Relaxed crystal structures

RbF (Fm-3m), relaxed in r2SCAN+U+rVV10:
{"group": "Fm-3m", "cell": {"a": 5.588}, "sites": [["Rb", "4a", 0, 0, 0], ["F", "4b", 0.5, 0.5, 0.5]]}

KF (Fm-3m), relaxed in r2SCAN+U+rVV10:
{"group": "Fm-3m", "cell": {"a": 5.28}, "sites": [["K", "4a", 0, 0, 0], ["F", "4b", 0.5, 0.5, 0.5]]}
